Relaxed structures from a DFT study of these cases:
- methoxo(methyl)bis(methylcyclopentadienyl)hafnium adsorbed on a full inhibitor layer of acetylacetone (enol) (bound by Hacac + NH2* → C5H7O2* + NH3; 3.4 per nm²) on amorphous Si3N4 with 4.3 NH2 and 4.3 NH per nm²
- the reaction [C5H7O2]* + Hf(MeCp)2Me(OMe) → Me* + [C5H7O2]Hf(MeCp)2(OMe) (Hf(MeCp)2Me(OMe) = methoxo(methyl)bis(methylcyclopentadienyl)hafnium) at a full inhibitor layer of acetylacetone (enol) (bound by Hacac + NH2* → C5H7O2* + NH3; 3.4 per nm²) on amorphous Si3N4 with 4.3 NH2 and 4.3 NH per nm²
- the reaction N-H* + Hf(MeCp)2Me(OMe) → N-Hf(MeCp)2(OMe)* + CH4 (Hf(MeCp)2Me(OMe) = methoxo(methyl)bis(methylcyclopentadienyl)hafnium) at a full inhibitor layer of acetylacetone (enol) (bound by Hacac + NH2* → C5H7O2* + NH3; 3.4 per nm²) on amorphous Si3N4 with 4.3 NH2 and 4.3 NH per nm²
- the reaction N-H* + Hf(MeCp)2Me(OMe) → N-Hf(MeCp)2Me* + MeOH (Hf(MeCp)2Me(OMe) = methoxo(methyl)bis(methylcyclopentadienyl)hafnium) at a full inhibitor layer of acetylacetone (enol) (bound by Hacac + NH2* → C5H7O2* + NH3; 3.4 per nm²) on amorphous Si3N4 with 4.3 NH2 and 4.3 NH per nm²
- methoxo(methyl)bis(methylcyclopentadienyl)hafnium adsorbed on a full inhibitor layer of acetylacetone (enol) (bound by Hacac + NH2* → C5H7O2* + NH3; 3.4 per nm²), less one molecule per cell, on amorphous Si3N4 with 4.3 NH2 and 4.3 NH per nm²
- the reaction N-H* + Hf(MeCp)2Me(OMe) → N-Hf(MeCp)2(OMe)* + CH4 (Hf(MeCp)2Me(OMe) = methoxo(methyl)bis(methylcyclopentadienyl)hafnium) at a full inhibitor layer of acetylacetone (enol) (bound by Hacac + NH2* → C5H7O2* + NH3; 3.4 per nm²), less one molecule per cell, on amorphous Si3N4 with 4.3 NH2 and 4.3 NH per nm²
- the reaction N-H* + Hf(MeCp)2Me(OMe) → N-Hf(MeCp)2Me* + MeOH (Hf(MeCp)2Me(OMe) = methoxo(methyl)bis(methylcyclopentadienyl)hafnium) at a full inhibitor layer of acetylacetone (enol) (bound by Hacac + NH2* → C5H7O2* + NH3; 3.4 per nm²), less one molecule per cell, on amorphous Si3N4 with 4.3 NH2 and 4.3 NH per nm²
- the reaction [C5H7O2]* + Hf(MeCp)2Me(OMe) → Me* + [C5H7O2]Hf(MeCp)2(OMe) (Hf(MeCp)2Me(OMe) = methoxo(methyl)bis(methylcyclopentadienyl)hafnium) at a full inhibitor layer of acetylacetone (enol) (bound by Hacac + NH2* → C5H7O2* + NH3; 3.4 per nm²), less one molecule per cell, on amorphous Si3N4 with 4.3 NH2 and 4.3 NH per nm²

They can include metastable forms and reference structures, such as a clean host or a free molecule. Learned potentials proposed many of the starting structures, and made any amorphous part.

A slab (C11H39N43O4Si31), relaxed in r2SCAN+rVV10 with the first 39 atoms held:
128
Lattice="10.7284 0 0 0.5929 10.8538 0 0 0 30" pbc="T T F"
H 2.188 4.547 6
H 5.754 2.33 6.18
H 10.494 4.261 6.169
H 3.997 7.335 6.398
H 6.981 8.052 6.417
H 3.483 2.948 6.589
H 6.258 10.457 6.727
H 5.228 4.859 6.786
Si 1.007 4.577 6.898
H 1.956 8.568 7.009
H 10.335 1.802 7.178
N 3.734 6.919 7.282
Si 5.192 1.868 7.478
N 3.711 2.662 7.536
N 8.811 6.255 7.483
H 2.967 10.382 7.474
N 5.474 0.144 7.553
H 8.732 0.884 7.606
H 11.187 8.916 7.608
N 0.959 6.191 7.706
Si 7.428 7.49 7.714
N 8.138 0.096 7.828
Si 4.791 5.75 7.882
Si 2.231 7.385 7.867
N 10.335 8.554 8.019
N 1.193 3.546 8.275
Si 10.277 6.88 8.401
N 3.258 10.443 8.433
Si 10.619 2.415 8.501
N 6.178 6.616 8.522
Si 6.697 0.455 8.707
N 6.376 2.136 8.839
Si 2.889 3.427 8.774
Si 9.291 9.658 8.783
Si 8.696 4.95 8.914
N 7.897 8.588 8.904
N 9.094 3.269 8.985
N 3.942 4.813 9.137
N 2.371 7.853 9.543
Si 2.265 0.795 9.616
N 0.548 1.145 9.557
Si 3.491 9.261 9.629
Si 7.498 3.025 9.843
N 9.783 5.975 9.792
N 7.275 4.739 9.894
N 3.074 2.266 10.001
N 4.983 8.619 9.999
Si 6.64 8.922 10.038
Si 6.425 6.196 10.217
N 7.107 10.533 10.337
N 9.655 10.546 10.301
Si 3.937 5.086 10.828
N 3.431 10.559 10.803
Si 10.536 0.277 10.896
Si 1.968 7.074 11.104
N 7.041 7.587 11.098
N 2.314 5.343 11.311
N 5.017 6.283 11.254
N 7.789 2.45 11.458
Si 10.018 5.763 11.451
Si 8.439 10.36 11.496
Si 3.664 2.446 11.622
N 4.653 3.783 11.596
Si 4.711 7.946 11.622
N 0.977 9.686 11.597
N 0.385 7.054 11.746
N 10.495 4.119 11.801
N 3.043 7.992 12.143
N 4.739 1.261 12.229
N 10.498 1.361 12.269
Si 9.427 2.757 12.296
Si 1.419 4.224 12.314
N 8.983 8.874 12.311
Si 4.374 10.705 12.262
Si 10.652 8.582 12.407
Si 6.455 1.748 12.547
H 5.126 3.978 12.477
N 8.702 6.032 12.538
Si 7.956 7.541 12.511
N 2.224 2.72 12.587
N 5.265 9.278 12.582
Si 2.145 9.369 12.837
N 7.392 0.371 12.897
Si 1.276 1.401 13.272
N 2.945 10.827 13.314
H 8.876 5.599 13.439
H 5.832 9.284 13.418
H 7.792 10.645 13.707
N 6.192 2.848 13.838
O 1.18 4.907 13.846
H 3.72 5.881 13.764
N 9.048 3.121 13.937
N 0.868 8.793 13.865
O 7.175 7.838 13.957
H 6.32 5.321 14.129
H 7.054 3.231 14.215
H 9.618 3.827 14.392
H 8.94 2.32 14.544
H 3.704 4.262 14.464
H 1.003 8.042 14.53
H 5.589 2.48 14.563
C 3.41 5.301 14.639
C 1.939 5.399 14.802
C 6.545 7.259 14.973
C 0.917 1.717 15.068
C 6.646 5.785 15.063
H 7.692 5.509 15.221
O 6.301 10.23 15.166
H 0.536 2.712 15.292
H 0.213 0.97 15.445
O 9.807 5.653 15.427
H 3.923 5.69 15.513
H 1.861 1.578 15.6
H 6.055 5.39 15.885
C 1.374 5.999 15.893
C 5.86 8.007 15.884
C 5.726 9.45 15.926
C 10.687 6.178 16.114
H 2.052 6.421 16.624
H 5.361 7.452 16.669
H 3.761 9.697 16.724
H 4.255 0.216 17.015
C 4.786 9.985 16.981
H 10.684 8.104 17.053
C 10.306 7.097 17.251
H 9.224 7.134 17.354
H 5.006 9.561 17.962
H 10.76 6.762 18.186

A molecule (C18H24HfO3), relaxed in r2SCAN+rVV10:
46
C18H24HfO3
C 0.654 -1.742 -3.952
C 0.581 -0.768 -2.811
O 0.208 -1.236 -1.7
C 0.921 0.579 -3.015
C 0.871 1.509 -1.982
C 1.254 2.938 -2.224
O 0.507 1.238 -0.789
H 1.016 -1.284 -4.87
H -0.338 -2.164 -4.127
H 1.307 -2.572 -3.676
H 1.237 0.899 -3.996
H 0.397 3.579 -2.005
H 2.044 3.22 -1.525
H 1.587 3.114 -3.244
Hf -0.184 -0.433 0.368
C 0.685 -2.148 2.017
C 1.414 -0.998 2.387
C 1.329 -0.292 3.697
C 2.244 -0.66 1.294
C 2.067 -1.625 0.278
C 1.095 -2.546 0.714
H -0.025 -2.662 2.648
H 0.294 -0.069 3.961
H 1.874 0.65 3.673
H 1.759 -0.909 4.49
H 2.906 0.193 1.251
H 2.556 -1.626 -0.684
H 0.721 -3.391 0.155
C -2.484 -0.637 1.434
C -2.641 0.308 0.389
C -2.98 1.749 0.549
C -2.417 -0.377 -0.826
C -2.175 -1.744 -0.538
C -2.214 -1.902 0.859
H -2.536 -0.411 2.488
H -2.541 2.144 1.465
H -4.064 1.887 0.596
H -2.606 2.339 -0.289
H -2.429 0.072 -1.809
H -1.944 -2.513 -1.256
H -2.063 -2.826 1.394
C 0.446 2.253 1.846
O -0.297 1.095 1.654
H 1.53 2.09 1.749
H 0.256 2.658 2.848
H 0.175 3.024 1.112
